Relaxed point defects in VFeB6 (Pmmn)

Each is one defect in a periodic cell, named by the atoms that it adds and removes. Nearby atoms may have rearranged, and its site needn't be the most stable one. Unless it was free, the lattice is the bulk crystal's, which may come from another functional.

Cu in place of one V atom (B72CuFe12V11), relaxed in r2SCAN:
96
Lattice="0 5.2663 -7.626 0 5.2663 7.626 8.9378 -5.2663 0" pbc="T T T"
B 0.747 4.892 -7.497
B 3.737 3.231 -7.29
Fe 6.687 1.351 -6.554
B 0.747 4.743 -5.559
B 3.734 3.037 -5.388
B 8.202 0.41 -5.227
B 5.219 2.119 -5.176
B 8.22 2.096 -5.161
V 8.167 -1.388 -3.958
V 2.266 3.878 -3.958
V 5.228 3.928 -3.965
V 3.719 1.301 -3.67
V 6.704 1.315 -3.691
Cu 0.75 6.726 -3.426
B 6.7 -0.518 -2.467
B 0.747 4.747 -2.498
B 3.733 4.748 -2.467
B 6.713 4.75 -2.455
B 6.692 -2.226 -2.397
B 0.747 3.045 -2.421
B 3.74 3.04 -2.396
B 6.716 3.038 -2.397
B 5.216 0.396 -2.27
B 8.196 0.366 -2.293
B 2.237 5.632 -2.292
B 5.217 5.662 -2.269
B 0.747 8.358 -2.284
B 2.24 0.404 -2.242
B 8.191 -3.142 -2.076
B 2.242 2.125 -2.076
B 5.222 2.105 -2.055
B 8.182 2.1 -1.981
B 2.251 7.367 -1.98
Fe 5.209 -1.283 -1.075
Fe 8.194 -1.282 -1.064
Fe 2.239 3.984 -1.064
Fe 5.223 3.984 -1.075
Fe 8.178 3.993 -1.024
B 8.197 0.62 -0.37
B 2.236 5.887 -0.37
B 2.241 0.597 -0.314
B 5.217 0.598 -0.338
B 5.215 5.865 -0.338
B 8.196 -3.019 -0.14
B 2.236 2.247 -0.14
B 5.215 2.251 -0.136
B 8.192 2.26 -0.105
B 2.241 7.526 -0.105
B 6.709 -0.383 0.115
B 0.747 4.887 0.117
B 3.724 4.883 0.116
B 3.735 -0.38 0.154
B 6.697 4.886 0.154
B 6.708 -2.034 0.335
B 0.747 3.225 0.307
B 3.725 3.232 0.334
B 6.696 3.231 0.335
B 0.747 8.51 0.369
Fe 0.747 1.349 1.03
Fe 6.701 1.345 1.076
Fe 3.745 1.351 1.072
Fe 0.747 6.614 1.058
Fe 3.731 6.611 1.076
B 6.708 -0.534 2.029
B 0.747 4.747 2.041
B 3.725 4.732 2.029
B 3.722 -0.518 2.069
B 6.71 4.749 2.07
B 0.747 3.027 2.238
B 6.698 3.037 2.238
B 6.724 -2.241 2.256
B 3.709 3.026 2.256
B 0.747 8.288 2.259
B 2.23 0.41 2.399
B 5.221 0.405 2.388
B 8.192 0.406 2.381
B 5.213 2.119 2.449
B 8.19 2.11 2.441
B 2.24 5.672 2.381
B 5.212 5.671 2.388
B 2.243 7.376 2.441
B 2.213 2.095 2.465
V 8.188 -1.292 3.635
V 2.245 3.974 3.635
V 5.205 3.928 3.661
V 3.729 1.315 3.935
V 6.714 1.301 3.956
V 0.747 6.566 3.967
B 3.716 3.038 5.229
B 0.747 4.758 5.174
B 3.72 4.75 5.171
B 8.193 0.405 5.384
B 5.211 2.105 5.571
Fe 2.254 3.993 6.602
B 8.192 0.597 7.312
B 5.217 2.251 7.49

Cu in place of one Fe atom (B72CuFe11V12), relaxed in r2SCAN:
96
Lattice="0 5.2663 -7.626 0 5.2663 7.626 8.9378 -5.2663 0" pbc="T T T"
B 3.73 3.259 -7.264
Fe 6.732 1.358 -6.559
B 0.748 4.702 -5.594
B 3.731 3.018 -5.355
B 8.18 0.382 -5.209
B 5.224 2.105 -5.168
B 8.17 2.098 -5.107
V 8.175 -1.349 -3.965
V 2.257 3.917 -3.965
V 5.212 3.933 -3.968
V 3.729 1.303 -3.672
V 6.691 1.301 -3.638
V 0.748 6.576 -3.643
B 0.747 4.735 -2.456
B 6.697 4.735 -2.464
B 6.705 -2.238 -2.377
B 6.704 -0.53 -2.449
B 0.747 3.029 -2.388
B 3.727 3.028 -2.377
B 6.704 3.031 -2.375
B 3.728 4.736 -2.449
B 0.748 8.297 -2.379
B 2.246 0.376 -2.313
B 5.214 0.384 -2.262
B 8.195 0.385 -2.27
B 2.238 5.651 -2.27
B 5.218 5.651 -2.262
B 8.199 -3.185 -2.034
B 2.234 2.082 -2.034
B 5.215 2.095 -2.019
B 8.193 2.092 -2.005
B 2.24 7.358 -2.005
Fe 5.217 -1.277 -1.055
Fe 5.215 3.99 -1.055
Fe 8.194 3.994 -1.064
Fe 8.2 -1.27 -1.049
Fe 2.232 3.997 -1.049
B 2.272 0.635 -0.439
B 8.188 0.641 -0.36
B 2.244 5.907 -0.36
B 5.212 0.623 -0.348
B 5.22 5.889 -0.348
B 8.148 -2.984 -0.151
B 2.284 2.283 -0.151
B 5.22 -2.999 -0.105
B 5.212 2.268 -0.105
B 8.195 2.281 -0.103
B 2.237 7.547 -0.103
B 3.725 -0.362 0.112
B 6.704 -0.363 0.121
B 0.747 -0.344 0.06
B 0.747 4.942 0.086
B 3.728 4.903 0.121
B 6.708 4.904 0.112
B 6.703 -2.008 0.363
B 0.747 3.325 0.377
B 3.729 3.258 0.363
B 6.702 3.259 0.362
B 0.747 8.553 0.39
Cu 0.747 1.38 1.015
Fe 3.7 1.358 1.067
Fe 6.703 1.356 1.074
Fe 0.747 6.637 1.064
Fe 3.73 6.622 1.075
B 3.726 -0.542 2.025
B 6.705 -0.538 2.026
B 0.747 4.706 1.988
B 3.728 4.728 2.025
B 6.706 4.724 2.026
B 6.708 -2.248 2.284
B 0.748 3.008 2.297
B 3.725 3.018 2.284
B 6.702 3.018 2.271
B 0.747 8.276 2.297
B 2.253 0.382 2.417
B 5.211 0.399 2.386
B 8.2 0.393 2.371
B 2.233 5.659 2.371
B 5.222 5.665 2.386
B 2.263 2.098 2.519
B 5.209 2.105 2.458
B 8.194 2.1 2.457
B 2.239 7.367 2.457
V 8.186 -1.309 3.662
V 5.221 3.933 3.658
V 2.247 3.957 3.662
V 3.742 1.301 3.988
V 6.703 1.303 3.954
V 0.747 6.566 3.96
B 0.747 4.734 5.155
B 3.736 4.735 5.162
B 8.186 0.376 5.313
B 3.729 3.031 5.251
B 5.218 2.095 5.608
Fe 2.238 3.994 6.562
B 8.16 0.635 7.188

Cu in place of one B atom (B71CuFe12V12), relaxed in r2SCAN:
96
Lattice="0 5.2663 -7.626 0 5.2663 7.626 8.9378 -5.2663 0" pbc="T T T"
B 3.724 3.017 -7.505
B 0.747 4.64 -7.327
Fe 6.717 1.28 -6.553
B 3.727 3.155 -5.575
B 0.747 4.868 -5.395
B 5.213 0.514 -5.179
B 8.192 0.493 -5.173
B 5.206 2.222 -5.231
B 8.107 2.167 -5.144
V 8.198 -1.303 -3.956
V 2.235 3.963 -3.956
V 5.2 3.968 -3.963
V 0.747 6.601 -3.688
V 3.734 1.336 -3.649
V 6.666 1.314 -3.65
B 6.706 -2.122 -2.454
B 3.727 3.145 -2.454
B 3.751 -0.41 -2.385
B 6.708 -0.411 -2.393
B 0.748 3.149 -2.436
B 6.679 3.137 -2.445
B 0.748 4.86 -2.398
B 3.725 4.856 -2.392
B 6.681 4.856 -2.384
B 8.191 2.24 -2.284
B 2.242 7.507 -2.285
B 8.185 -3.043 -2.242
B 2.248 2.223 -2.243
B 5.207 2.232 -2.238
B 2.247 0.515 -2.07
B 5.22 0.521 -2.043
B 8.2 0.535 -2.05
B 2.233 5.802 -2.049
B 5.212 5.788 -2.041
Fe 5.229 -1.35 -1.056
Fe 8.171 -1.346 -1.116
Fe 2.262 3.921 -1.115
Fe 5.203 3.917 -1.055
Fe 8.184 3.913 -1.108
B 8.198 2.028 -0.358
B 2.234 7.295 -0.358
B 8.195 -3.227 -0.323
B 2.238 2.04 -0.323
B 5.21 2.036 -0.317
B 2.24 0.377 -0.158
B 5.224 0.387 -0.122
B 8.215 0.38 -0.142
B 2.217 5.646 -0.142
B 5.209 5.653 -0.121
B 0.747 2.999 0.032
B 6.709 3.017 0.121
B 0.747 8.278 0.098
B 6.711 -2.246 0.151
B 3.722 3.021 0.151
B 3.731 -0.597 0.322
B 6.721 -0.59 0.327
B 0.747 4.657 0.347
B 3.711 4.677 0.328
B 6.702 4.669 0.323
Fe 0.747 1.188 0.968
Fe 0.747 6.574 1.028
Fe 3.717 1.28 1.07
Fe 6.722 1.288 1.053
Fe 3.71 6.555 1.057
Cu 0.748 3.219 2.003
B 0.747 8.422 2.039
B 6.714 -2.112 2.085
B 3.719 3.153 2.086
B 6.705 3.155 2.051
B 3.734 -0.406 2.25
B 6.709 -0.39 2.264
B 3.723 4.875 2.263
B 6.699 4.86 2.251
B 0.747 5.039 2.349
B 5.22 0.515 2.447
B 5.227 2.222 2.395
B 8.192 2.244 2.396
B 2.24 7.511 2.396
B 2.242 0.493 2.452
B 8.18 0.552 2.481
B 2.326 2.166 2.481
B 2.251 5.818 2.481
V 5.233 3.967 3.664
V 8.123 -1.233 3.771
V 2.309 4.033 3.771
V 3.767 1.313 3.978
V 6.699 1.336 3.979
V 0.747 6.627 3.996
B 0.747 3.148 5.147
B 3.754 3.137 5.182
B 0.747 4.862 5.232
B 5.225 2.233 5.388
B 8.185 0.515 5.557
Fe 2.249 3.912 6.518
B 5.223 2.036 7.311
B 8.192 0.377 7.469
